Relaxed surfaces of FeAlN2 (P-4m2)

Miller indices refer to the conventional cell with roughly a = 3.1 Å, c = 8.9 Å. A slab's termination, or an adsorbate's site, needn't be the most stable one. Unless it was free, the lattice is the bulk crystal's, which may come from another functional.

A (101) slab (16 Al, 16 Fe and 32 N atoms), relaxed in r2SCAN with the first 24 atoms held:
64
Lattice="6.2302 0 0 3.1103 9.3943 0 0 0 25.4986" pbc="T T F"
N 3.12 7.328 10.722
N 6.235 7.328 10.722
Fe 4.677 8.387 11.094
Fe 7.793 8.387 11.094
N 1.565 4.66 11.435
N 4.68 4.66 11.435
Fe 3.122 5.754 11.819
Fe 6.237 5.754 11.819
N 3.125 2.115 12.191
N 6.24 2.115 12.191
Al 1.567 3.138 12.551
Al 4.682 3.138 12.551
N 4.68 8.964 12.948
N 7.795 8.964 12.948
Al 3.127 0.575 13.301
Al 6.242 0.575 13.301
N 3.125 6.296 13.661
N 6.24 6.296 13.661
Fe 4.682 7.354 14.033
Fe 7.797 7.354 14.033
N 1.57 3.627 14.374
N 4.685 3.627 14.374
Fe 3.127 4.721 14.758
Fe 6.242 4.721 14.758
N 1.459 1.535 7.137
N 4.574 1.535 7.137
Al 3.02 2.249 7.621
Al 6.135 2.249 7.621
N 2.989 8.39 7.912
N 6.104 8.39 7.912
Fe 4.561 9.32 8.127
Fe 7.676 9.32 8.127
N 4.666 5.872 8.684
N 7.781 5.872 8.684
Fe 3.113 6.839 8.872
Fe 6.228 6.839 8.872
N 3.082 3.179 9.234
N 6.197 3.179 9.234
Al 1.532 4.219 9.582
Al 4.647 4.219 9.582
N 1.537 0.606 10.02
N 4.652 0.606 10.02
Al 3.097 1.599 10.383
Al 6.212 1.599 10.383
N 3.131 1.076 15.129
N 6.246 1.076 15.129
Al 1.573 2.1 15.497
Al 4.688 2.1 15.497
N 4.693 7.947 15.878
N 7.808 7.947 15.878
Al 3.134 8.911 16.254
Al 6.249 8.911 16.254
N 3.18 5.251 16.663
N 6.295 5.251 16.663
Fe 4.739 6.25 16.719
Fe 7.854 6.25 16.719
N 1.571 2.52 17.389
N 4.686 2.52 17.389
Fe 3.136 3.58 17.517
Fe 6.251 3.58 17.517
N 0.017 0.011 18.06
N 3.132 0.011 18.06
Al 1.575 0.854 18.187
Al 4.69 0.854 18.187

A (101) slab (16 Al, 16 Fe and 32 N atoms), relaxed in r2SCAN with the first 24 atoms held:
64
Lattice="6.2302 0 0 3.1103 9.3943 0 0 0 25.4986" pbc="T T F"
N 3.12 7.328 10.722
N 6.235 7.328 10.722
Fe 4.677 8.387 11.094
Fe 7.793 8.387 11.094
N 1.565 4.66 11.435
N 4.68 4.66 11.435
Fe 3.122 5.754 11.819
Fe 6.237 5.754 11.819
N 3.125 2.115 12.191
N 6.24 2.115 12.191
Al 1.567 3.138 12.551
Al 4.682 3.138 12.551
N 4.68 8.964 12.948
N 7.795 8.964 12.948
Al 3.127 0.575 13.301
Al 6.242 0.575 13.301
N 3.125 6.296 13.661
N 6.24 6.296 13.661
Fe 4.682 7.354 14.033
Fe 7.797 7.354 14.033
N 1.57 3.627 14.374
N 4.685 3.627 14.374
Fe 3.127 4.721 14.758
Fe 6.242 4.721 14.758
N 1.496 1.545 7.133
N 4.611 1.545 7.133
Al 3.056 2.256 7.624
Al 6.171 2.256 7.624
N 3.035 8.516 7.938
N 6.15 8.516 7.938
Fe 4.605 9.354 8.141
Fe 7.72 9.354 8.141
N 4.67 5.859 8.664
N 7.785 5.859 8.664
Fe 3.116 6.844 8.846
Fe 6.231 6.844 8.846
N 3.094 3.179 9.236
N 6.209 3.179 9.236
Al 1.542 4.226 9.578
Al 4.657 4.226 9.578
N 1.542 0.613 10.02
N 4.657 0.613 10.02
Al 3.102 1.605 10.384
Al 6.217 1.605 10.384
N 3.132 1.078 15.129
N 6.247 1.078 15.129
Al 1.573 2.101 15.496
Al 4.688 2.101 15.496
N 4.695 7.949 15.878
N 7.81 7.949 15.878
Al 3.135 8.913 16.252
Al 6.25 8.913 16.252
N 3.18 5.255 16.664
N 6.295 5.255 16.664
Fe 4.74 6.256 16.728
Fe 7.855 6.256 16.728
N 1.572 2.521 17.389
N 4.687 2.521 17.389
Fe 3.137 3.582 17.517
Fe 6.252 3.582 17.517
N 0.019 0.011 18.059
N 3.134 0.011 18.059
Al 1.576 0.856 18.186
Al 4.691 0.856 18.186

A (114) slab (16 Al, 16 Fe and 32 N atoms), relaxed in r2SCAN:
64
Lattice="4.4088 0 0 0 12.4924 0 0 0 25.1625" pbc="T T F"
N 0.093 9.386 7.112
N 0.113 3.147 7.217
N 0.062 6.235 7.153
Fe 1.052 10.923 7.238
N 0.061 12.453 7.154
Fe 0.882 1.548 7.405
Al 0.969 4.713 7.352
Al 0.907 7.79 7.367
Fe 3.348 0.023 8.626
Al 3.317 6.236 8.628
N 2.254 7.783 8.62
Fe 3.342 9.401 8.593
N 2.167 1.64 8.706
Al 3.33 3.124 8.671
N 2.248 4.684 8.685
N 2.247 10.94 8.677
N 0.013 6.222 10.192
N 0.008 9.384 10.23
Fe 1.108 10.964 10.242
N 4.401 0.063 10.282
Al 1.083 1.598 10.265
N 4.402 3.148 10.259
Al 1.109 4.683 10.254
Fe 1.12 7.82 10.251
Al 3.303 0.047 11.81
N 2.2 1.593 11.801
Al 3.304 3.137 11.797
N 2.212 4.673 11.771
Fe 3.32 6.268 11.785
N 2.222 7.839 11.806
Fe 3.317 9.415 11.785
N 2.205 11.007 11.836
N 0 3.119 13.327
N 4.405 0.041 13.362
Al 1.099 1.587 13.353
Fe 1.113 4.711 13.378
N 0.017 6.288 13.357
Fe 1.116 7.858 13.378
N 0.008 9.453 13.392
Al 1.1 10.989 13.366
Al 3.288 0.036 14.898
N 2.197 1.571 14.881
Fe 3.312 3.162 14.921
N 2.213 4.743 14.933
Fe 3.325 6.306 14.912
Al 3.314 9.443 14.909
N 2.198 10.978 14.904
N 2.218 7.905 14.971
Fe 1.144 1.611 16.537
N 0.042 3.186 16.486
N 0.05 6.344 16.542
Al 1.113 7.89 16.535
N 0.044 9.442 16.478
Al 1.125 11.002 16.492
N 4.372 12.486 16.457
Fe 1.138 4.725 16.57
Fe 3.086 0.086 17.758
Al 3.112 6.336 17.796
Al 3.174 9.413 17.81
Fe 3.257 3.204 17.925
N 2.317 10.979 17.946
N 2.266 1.673 18.009
N 2.267 7.891 18.01
N 2.298 4.741 18.051

A (101) slab (16 Al, 16 Fe and 32 N atoms), relaxed in r2SCAN with the first 24 atoms held:
64
Lattice="6.2302 0 0 3.1103 9.3943 0 0 0 25.5234" pbc="T T F"
N 4.68 8.964 10.765
N 7.795 8.964 10.765
Al 3.127 0.575 11.119
Al 6.242 0.575 11.119
N 3.125 6.296 11.478
N 6.24 6.296 11.478
Fe 4.682 7.354 11.85
Fe 7.797 7.354 11.85
N 1.57 3.627 12.191
N 4.685 3.627 12.191
Fe 3.127 4.721 12.576
Fe 6.242 4.721 12.576
N 3.13 1.082 12.948
N 6.245 1.082 12.948
Al 1.572 2.105 13.307
Al 4.687 2.105 13.307
N 4.685 7.931 13.704
N 7.8 7.931 13.704
Al 3.127 8.937 14.058
Al 6.242 8.937 14.058
N 3.13 5.263 14.417
N 6.245 5.263 14.417
Fe 4.687 6.321 14.789
Fe 7.802 6.321 14.789
N 3.123 3.07 7.19
N 6.238 3.07 7.19
Al 1.566 3.823 7.579
Al 4.681 3.823 7.579
N 1.544 0.478 8.023
N 4.659 0.478 8.023
Al 3.106 1.483 8.168
Al 6.221 1.483 8.168
N 3.052 7.486 8.674
N 6.167 7.486 8.674
Fe 4.657 8.367 8.928
Fe 7.772 8.367 8.928
N 1.587 4.716 9.235
N 4.702 4.716 9.235
Fe 3.144 5.834 9.59
Fe 6.259 5.834 9.59
N 3.124 2.116 10.04
N 6.239 2.116 10.04
Al 1.569 3.135 10.363
Al 4.684 3.135 10.363
N 1.552 2.579 15.14
N 4.667 2.579 15.14
Fe 3.098 3.685 15.559
Fe 6.213 3.685 15.559
N 0.021 0.052 15.888
N 3.136 0.052 15.888
Al 1.577 1.079 16.286
Al 4.692 1.079 16.286
N 4.702 6.942 16.828
N 7.817 6.942 16.828
Al 3.144 7.852 16.761
Al 6.259 7.852 16.761
N 3.187 4.086 17.482
N 6.302 4.086 17.482
Fe 4.749 5.104 17.506
Fe 7.864 5.104 17.506
N 1.595 1.519 18.082
N 4.71 1.519 18.082
Fe 3.161 2.413 18.413
Fe 6.276 2.413 18.413

A (101) slab (16 Al, 16 Fe and 32 N atoms, net moment 1.3 μB), relaxed in r2SCAN with the first 24 atoms held:
64
Lattice="6.2302 0 0 3.1103 9.3943 0 0 0 25.5234" pbc="T T F"
N 4.68 8.964 10.765
N 7.795 8.964 10.765
Al 3.127 0.575 11.119
Al 6.242 0.575 11.119
N 3.125 6.296 11.478
N 6.24 6.296 11.478
Fe 4.682 7.354 11.85
Fe 7.797 7.354 11.85
N 1.57 3.627 12.191
N 4.685 3.627 12.191
Fe 3.127 4.721 12.576
Fe 6.242 4.721 12.576
N 3.13 1.082 12.948
N 6.245 1.082 12.948
Al 1.572 2.105 13.307
Al 4.687 2.105 13.307
N 4.685 7.931 13.704
N 7.8 7.931 13.704
Al 3.127 8.937 14.058
Al 6.242 8.937 14.058
N 3.13 5.263 14.417
N 6.245 5.263 14.417
Fe 4.687 6.321 14.789
Fe 7.802 6.321 14.789
N 3.129 3.074 7.189
N 6.244 3.074 7.19
Al 1.572 3.826 7.58
Al 4.687 3.826 7.58
N 1.55 0.48 8.018
N 4.665 0.48 8.022
Al 3.112 1.485 8.166
Al 6.228 1.485 8.166
N 3.055 7.502 8.683
N 6.174 7.502 8.68
Fe 4.658 8.373 8.93
Fe 7.773 8.374 8.932
N 1.59 4.719 9.235
N 4.705 4.719 9.236
Fe 3.146 5.838 9.594
Fe 6.261 5.838 9.593
N 3.126 2.116 10.038
N 6.241 2.116 10.039
Al 1.571 3.136 10.364
Al 4.686 3.136 10.364
N 1.56 2.581 15.132
N 4.66 2.577 15.135
Fe 3.1 3.685 15.558
Fe 6.212 3.673 15.553
N 0.021 0.046 15.89
N 3.136 0.056 15.891
Al 1.572 1.091 16.291
Al 4.698 1.087 16.293
N 4.704 6.932 16.825
N 7.813 6.939 16.825
Al 3.145 7.842 16.755
Al 6.256 7.854 16.76
N 3.177 4.084 17.478
N 6.316 4.073 17.482
Fe 4.746 5.086 17.502
Fe 7.861 5.108 17.51
N 1.623 1.536 18.091
N 4.693 1.536 18.095
Fe 6.279 2.381 18.262
Fe 3.165 2.448 18.496

A (102) slab (20 Al, 20 Fe and 40 N atoms), relaxed in r2SCAN with the first 20 atoms held:
80
Lattice="6.2302 0 0 -0.0096 10.8335 0 0 0 25.0219" pbc="T T F"
Fe 0.002 5.437 10.285
Fe 3.118 5.437 10.285
N 0.01 0.042 12.204
N 3.125 0.042 12.204
N 1.565 2.697 12.167
N 4.68 2.697 12.167
N 0.005 5.459 12.204
N 3.12 5.459 12.204
N 1.56 8.221 12.242
N 4.675 8.221 12.242
Al 1.567 0.93 12.828
Al 4.682 0.93 12.828
Fe 0.007 3.646 12.833
Fe 3.122 3.646 12.833
Fe 1.562 6.377 12.85
Fe 4.677 6.377 12.85
Al 0.002 9.093 12.855
Al 3.118 9.093 12.855
N 1.565 6.429 14.79
N 4.68 6.429 14.79
N 3.094 3.629 7.304
N 6.209 3.629 7.304
N 1.543 6.429 7.333
N 4.658 6.429 7.333
N 1.533 0.847 7.362
N 4.648 0.847 7.362
N 3.067 9.28 7.42
N 6.182 9.28 7.42
Al 3.093 1.852 7.742
Al 6.208 1.852 7.742
Al 1.537 4.528 7.66
Al 4.652 4.528 7.66
Fe -0.001 7.311 7.721
Fe 3.114 7.311 7.721
Fe 1.534 10.01 7.815
Fe 4.649 10.01 7.815
N 3.11 1.838 9.696
N 6.226 1.838 9.696
N 1.555 4.533 9.674
N 4.67 4.533 9.674
N 0.006 7.26 9.656
N 3.121 7.26 9.656
N 1.548 10.017 9.691
N 4.663 10.017 9.691
Al 0.001 0.073 10.293
Al 3.116 0.073 10.293
Al 1.554 2.735 10.251
Al 4.669 2.735 10.251
Fe 1.575 8.13 10.29
Fe 4.69 8.13 10.29
N 1.55 0.908 14.732
N 4.665 0.908 14.732
N 0.028 3.685 14.782
N 3.143 3.685 14.782
N 0 9.093 14.761
N 3.115 9.093 14.761
Al 0.008 7.31 15.311
Al 3.123 7.31 15.311
Fe 3.101 1.858 15.424
Fe 6.216 1.858 15.424
Fe 1.589 4.566 15.38
Fe 4.704 4.566 15.38
Al 1.556 9.984 15.382
Al 4.671 9.984 15.382
N 0.023 7.277 17.283
N 3.139 7.277 17.283
N 1.565 9.853 17.301
N 4.681 9.853 17.301
N 0.1 1.801 17.385
N 3.215 1.801 17.385
N 1.607 4.654 17.516
N 4.722 4.654 17.516
Fe 1.663 2.729 17.722
Fe 4.778 2.729 17.722
Al 0.048 5.512 17.766
Al 3.163 5.512 17.766
Al 1.58 8.129 17.835
Al 4.695 8.129 17.835
Fe 0.013 10.819 17.777
Fe 3.128 10.819 17.777

A (100) slab (16 Al, 16 Fe and 32 N atoms), relaxed in r2SCAN with the first 32 atoms held:
64
Lattice="6.2302 0 0 0 8.8628 0 0 0 25.0428" pbc="T T F"
N 1.565 2.281 10.185
N 4.68 2.281 10.185
Al 0.007 3.347 10.185
Al 3.122 3.347 10.185
N 1.565 6.582 10.185
N 4.68 6.582 10.185
Fe 0.007 7.741 10.185
Fe 3.122 7.741 10.185
N 0.01 0 11.743
N 3.125 0 11.743
Fe 1.567 1.122 11.743
Fe 4.682 1.122 11.743
N 0.01 4.431 11.743
N 3.125 4.431 11.743
Al 1.567 5.516 11.743
Al 4.682 5.516 11.743
N 1.57 2.281 13.3
N 4.685 2.281 13.3
Al 0.012 3.347 13.3
Al 3.127 3.347 13.3
N 1.57 6.582 13.3
N 4.685 6.582 13.3
Fe 0.012 7.741 13.3
Fe 3.127 7.741 13.3
N 0.014 0 14.858
N 3.13 0 14.858
Fe 1.572 1.122 14.858
Fe 4.687 1.122 14.858
N 0.014 4.431 14.858
N 3.13 4.431 14.858
Al 1.572 5.516 14.858
Al 4.687 5.516 14.858
N 1.553 2.301 7.037
N 4.668 2.301 7.037
Fe 3.109 7.662 7.127
Fe 6.224 7.662 7.127
N 1.557 6.714 7.152
N 4.672 6.714 7.152
Al 3.111 3.123 7.3
Al 6.226 3.123 7.3
N 0.003 0.011 8.606
N 3.119 0.011 8.606
Fe 1.559 1.11 8.58
Fe 4.675 1.11 8.58
N 0.003 4.447 8.61
N 3.118 4.447 8.61
Al 1.561 5.525 8.594
Al 4.676 5.525 8.594
N 1.574 2.282 16.43
N 4.689 2.282 16.43
Al 0.017 3.328 16.445
Al 3.132 3.328 16.445
N 1.581 6.608 16.432
N 4.697 6.608 16.432
Fe 0.024 7.761 16.465
Fe 3.139 7.761 16.465
Fe 1.573 0.974 17.834
Fe 4.688 0.974 17.834
Al 1.577 5.312 17.766
Al 4.692 5.312 17.766
N 0.02 4.467 17.935
N 3.135 4.467 17.935
N 0.07 0.046 17.973
N 3.185 0.046 17.973

A (201) slab (28 Al, 28 Fe and 56 N atoms), relaxed in r2SCAN with the first 44 atoms held:
112
Lattice="6.2302 0 0 3.1103 17.9973 0 0 0 24.6841" pbc="T T F"
Fe 1.562 0.566 10.332
Fe 4.677 0.566 10.332
N 4.675 10.706 10.533
N 7.79 10.706 10.533
Al 3.118 11.756 10.717
Al 6.233 11.756 10.717
N 3.12 3.825 10.905
N 6.235 3.825 10.905
Al 1.562 4.893 11.093
Al 4.677 4.893 11.093
N 4.675 14.942 11.277
N 7.79 14.942 11.277
Fe 3.118 16.084 11.478
Fe 6.233 16.084 11.478
N 3.12 8.19 11.672
N 6.235 8.19 11.672
Fe 4.677 9.295 11.866
Fe 7.793 9.295 11.866
N 1.565 1.438 12.067
N 4.68 1.438 12.067
Al 3.122 2.488 12.251
Al 6.237 2.488 12.251
N 3.12 12.554 12.439
N 6.235 12.554 12.439
Al 4.677 13.622 12.627
Al 7.793 13.622 12.627
N 1.565 5.674 12.811
N 4.68 5.674 12.811
Fe 3.122 6.815 13.012
Fe 6.237 6.815 13.012
N 3.12 16.919 13.206
N 6.235 16.919 13.206
Fe 1.567 0.027 13.4
Fe 4.682 0.027 13.4
N 4.68 10.167 13.601
N 7.795 10.167 13.601
Al 3.122 11.217 13.785
Al 6.237 11.217 13.785
N 3.125 3.286 13.973
N 6.24 3.286 13.973
Al 1.567 4.354 14.161
Al 4.682 4.354 14.161
N 4.68 14.403 14.345
N 7.795 14.403 14.345
N 3.104 0.088 7.11
N 6.219 0.088 7.11
Fe 1.575 0.846 7.478
Fe 4.691 0.846 7.478
N 4.649 11.229 7.503
N 7.764 11.229 7.503
N 3.13 4.43 7.9
N 6.245 4.43 7.9
Al 3.092 11.997 7.871
Al 6.207 11.997 7.871
Al 1.572 5.235 8.202
Al 4.687 5.235 8.202
N 4.62 15.654 8.354
N 7.735 15.654 8.354
Fe 3.072 16.625 8.38
Fe 6.187 16.625 8.38
N 3.05 8.863 8.69
N 6.165 8.863 8.69
Fe 4.652 9.794 8.764
Fe 7.768 9.794 8.764
N 1.571 1.99 8.977
N 4.686 1.99 8.977
Al 3.127 3.032 9.134
Al 6.242 3.032 9.134
N 3.099 13.122 9.356
N 6.214 13.122 9.356
Al 4.655 14.2 9.525
Al 7.77 14.2 9.525
N 1.568 6.278 9.743
N 4.683 6.278 9.743
Fe 3.123 7.434 9.918
Fe 6.238 7.434 9.918
N 3.101 17.475 10.143
N 6.216 17.475 10.143
Fe 3.105 15.557 14.566
Fe 6.22 15.557 14.566
N 3.143 7.706 14.733
N 6.258 7.706 14.733
Fe 1.577 8.763 15.004
Fe 4.692 8.763 15.004
N 1.575 0.899 15.14
N 4.69 0.899 15.14
Al 3.132 1.921 15.349
Al 6.247 1.921 15.349
N 3.132 12.035 15.511
N 6.247 12.035 15.511
Al 4.69 13.08 15.717
Al 7.805 13.08 15.717
N 1.565 5.126 15.942
N 4.681 5.126 15.942
Fe 3.129 6.202 15.875
Fe 6.244 6.202 15.875
Fe 4.722 17.323 16.215
Fe 7.837 17.323 16.215
N 3.157 16.313 16.391
N 6.272 16.313 16.391
Al 3.14 10.527 16.602
Al 6.255 10.527 16.602
N 4.698 9.682 16.714
N 7.813 9.682 16.714
N 3.127 2.758 17.025
N 6.242 2.758 17.025
Al 1.57 3.609 17.004
Al 4.685 3.609 17.004
N 4.702 13.925 17.388
N 7.817 13.925 17.388
Fe 3.155 14.841 17.587
Fe 6.27 14.841 17.587

A (203) slab (32 Al, 32 Fe and 64 N atoms, net moment 0.5 μB), relaxed in r2SCAN with the first 48 atoms held:
128
Lattice="6.2302 0 0 3.1007 20.0383 0 0 0 25.3455" pbc="T T F"
Fe 3.108 16.867 10.68
Fe 6.223 16.867 10.68
N 4.67 10.584 10.889
N 7.785 10.584 10.889
Al 4.668 14.172 11.02
Al 7.783 14.172 11.02
N 3.115 7.84 11.203
N 6.23 7.84 11.203
Al 3.113 11.527 11.387
Al 6.228 11.527 11.387
N 1.56 5.096 11.517
N 4.675 5.096 11.517
Fe 1.558 8.832 11.727
Fe 4.673 8.832 11.727
N 3.12 2.467 11.892
N 6.235 2.467 11.892
Fe 3.118 6.121 12.058
Fe 6.233 6.121 12.058
N 4.665 19.877 12.267
N 7.781 19.877 12.267
Al 1.562 3.426 12.398
Al 4.677 3.426 12.398
N 3.11 17.133 12.581
N 6.225 17.133 12.581
Al 3.122 0.782 12.764
Al 6.237 0.782 12.764
N 4.67 14.389 12.895
N 7.785 14.389 12.895
Fe 4.668 18.125 13.104
Fe 7.783 18.125 13.104
N 3.115 11.76 13.27
N 6.23 11.76 13.27
Fe 3.113 15.414 13.436
Fe 6.228 15.414 13.436
N 1.56 9.131 13.645
N 4.675 9.131 13.645
Al 4.673 12.719 13.776
Al 7.788 12.719 13.776
N 3.12 6.387 13.959
N 6.235 6.387 13.959
Al 3.118 10.074 14.142
Al 6.233 10.074 14.142
N 1.565 3.643 14.273
N 4.68 3.643 14.273
Fe 1.562 7.38 14.482
Fe 4.677 7.38 14.482
N 3.125 1.014 14.648
N 6.24 1.014 14.648
N 6.219 0.042 7.221
N 3.084 0.099 7.212
Fe 1.556 0.864 7.71
N 4.547 17.435 7.666
N 7.784 17.42 7.669
Fe 4.687 0.604 7.773
N 6.192 14.677 7.946
Fe 6.185 18.341 7.931
N 3.081 14.656 7.985
Fe 3.053 18.301 7.961
Al 4.638 15.586 8.227
Al 7.751 15.578 8.226
N 4.643 11.937 8.376
N 7.749 11.937 8.378
Al 3.084 12.957 8.643
Al 6.199 12.985 8.625
N 3.073 9.575 8.72
N 6.186 9.568 8.721
N 1.558 6.758 8.987
N 4.677 6.758 8.985
Fe 4.656 10.335 9.024
Fe 7.768 10.334 9.024
N 3.118 3.997 9.232
N 6.236 3.999 9.236
Fe 3.123 7.673 9.264
Fe 6.238 7.668 9.268
N 1.566 1.322 9.534
N 4.683 1.309 9.486
Al 1.563 4.907 9.517
Al 4.675 4.905 9.509
N 3.082 18.585 9.804
N 6.204 18.62 9.868
Al 3.123 2.337 9.952
Al 6.236 2.338 9.954
N 4.664 15.877 10.21
N 7.774 15.875 10.21
Fe 4.663 19.604 10.339
Fe 7.774 19.575 10.338
N 3.108 13.204 10.583
N 6.223 13.206 10.578
Fe 3.11 4.676 14.834
Fe 6.225 4.675 14.834
Al 1.566 1.99 15.123
Al 4.681 1.99 15.123
N 4.679 18.414 15.094
N 7.793 18.413 15.095
N 3.138 15.721 15.373
N 6.249 15.712 15.378
Al 3.12 19.33 15.401
Al 6.236 19.331 15.401
N 7.784 12.844 15.693
N 4.668 12.91 15.699
Fe 3.079 13.934 15.965
Fe 6.265 13.925 15.99
Fe 4.692 16.6 15.955
Fe 7.805 16.595 15.957
N 3.129 10.311 16.109
N 6.238 10.305 16.095
Al 4.686 11.248 16.321
N 1.59 7.706 16.617
Al 7.79 11.272 16.637
N 4.705 7.719 16.677
Al 3.143 8.569 16.671
Al 6.266 8.569 16.672
N 3.204 4.853 16.804
N 6.316 4.851 16.804
Fe 1.654 5.811 17.03
Fe 4.769 5.815 17.04
N 1.572 2.071 17.059
N 4.686 2.071 17.059
Fe 3.136 3.104 17.411
Fe 6.251 3.103 17.411
N 3.125 19.512 17.543
N 6.239 19.512 17.543
Al 1.581 0.393 17.648
Al 4.696 0.392 17.648
N 4.694 16.896 17.906
N 7.809 16.897 17.907
Al 3.136 17.693 18.013
Al 6.251 17.693 18.014

A (100) slab (32 Al, 32 Fe and 64 N atoms), relaxed in r2SCAN:
128
Lattice="6.2302 0 0 0 17.7257 0 0 0 26.6004" pbc="T T F"
N 1.535 2.245 7.121
N 4.65 2.245 7.121
N 1.536 6.604 7.127
N 4.651 6.604 7.127
Fe 3.083 7.539 7.078
Fe 6.198 7.539 7.078
Al 3.093 3.051 7.384
Al 6.208 3.051 7.384
N 3.087 8.828 8.476
N 6.202 8.828 8.476
Fe 1.531 1.054 8.611
Fe 4.646 1.054 8.611
Al 1.546 5.467 8.616
Al 4.661 5.467 8.616
N 3.05 0.136 8.691
N 6.165 0.136 8.691
N 3.103 4.402 8.662
N 6.218 4.402 8.662
N 0.011 13.443 8.662
N 3.126 13.443 8.662
Fe 1.522 9.802 8.835
Fe 4.638 9.802 8.835
Al 1.569 14.283 8.833
Al 4.684 14.283 8.833
Fe 0.021 7.753 10.134
Fe 3.137 7.753 10.134
N 1.56 11.197 10.133
N 4.675 11.197 10.133
Al 0.005 12.258 10.106
Al 3.12 12.258 10.106
N 1.547 2.268 10.233
N 4.662 2.268 10.233
N 1.565 6.576 10.17
N 4.68 6.576 10.17
N 1.572 15.566 10.185
N 4.687 15.566 10.185
Fe 0.007 16.724 10.178
Fe 3.122 16.724 10.178
Al 3.105 3.32 10.256
Al 6.221 3.32 10.256
Al 1.562 5.533 11.746
Al 4.677 5.533 11.746
N 0.004 8.888 11.691
N 3.119 8.888 11.691
Fe 1.563 10.017 11.7
Fe 4.678 10.017 11.7
N 0.012 13.348 11.715
N 3.127 13.348 11.715
Al 1.57 14.439 11.743
Al 4.685 14.439 11.743
N 0.007 0.027 11.791
N 3.122 0.027 11.791
Fe 1.565 1.139 11.793
Fe 4.68 1.139 11.793
N 0.004 4.448 11.773
N 3.119 4.448 11.773
N 1.571 11.172 13.249
N 4.686 11.172 13.249
Al 0.01 3.381 13.349
Al 3.125 3.381 13.349
N 1.565 6.623 13.287
N 4.68 6.623 13.287
Fe 0.009 7.779 13.258
Fe 3.124 7.779 13.258
Al 0.014 12.244 13.252
Al 3.129 12.244 13.252
N 1.574 15.486 13.313
N 4.689 15.486 13.313
Fe 0.015 16.642 13.342
Fe 3.13 16.642 13.342
N 1.568 2.309 13.351
N 4.683 2.309 13.351
N 0.017 8.89 14.809
N 3.132 8.89 14.809
Fe 1.574 10.002 14.807
Fe 4.689 10.002 14.807
N 0.02 13.31 14.828
N 3.135 13.31 14.828
N 0.02 0.025 14.909
N 3.135 0.025 14.909
Fe 1.576 1.154 14.9
Fe 4.691 1.154 14.9
N 0.013 4.485 14.885
N 3.128 4.485 14.885
Al 1.569 5.577 14.857
Al 4.684 5.577 14.857
Al 1.577 14.396 14.855
Al 4.692 14.396 14.855
Al 0.034 12.183 16.344
Al 3.149 12.183 16.344
N 1.568 6.703 16.415
N 4.683 6.703 16.415
Fe 0.017 7.861 16.423
Fe 3.132 7.861 16.423
N 1.593 11.131 16.367
N 4.708 11.131 16.367
N 1.574 15.438 16.431
N 4.69 15.438 16.431
N 1.579 2.335 16.467
N 4.694 2.335 16.467
Al 0.02 3.395 16.494
Al 3.135 3.395 16.494
Fe 0.003 16.616 16.466
Fe 3.118 16.616 16.466
Fe 1.617 0.939 17.766
Fe 4.732 0.939 17.766
Al 1.57 5.42 17.767
Al 4.685 5.42 17.767
N 0.013 4.58 17.938
N 3.128 4.58 17.938
N 0.089 8.999 17.909
N 3.204 8.999 17.909
N 0.037 13.265 17.938
N 3.152 13.265 17.938
Fe 1.608 9.917 17.989
Fe 4.724 9.917 17.989
Al 1.593 14.33 17.984
Al 4.709 14.33 17.984
N 0.053 17.691 18.124
N 3.168 17.691 18.124
Al 0.047 11.914 19.216
Al 3.162 11.914 19.216
N 1.604 11.108 19.479
N 4.719 11.108 19.479
N 1.603 15.467 19.473
N 4.718 15.467 19.473
Fe 0.056 16.402 19.522
Fe 3.171 16.402 19.522
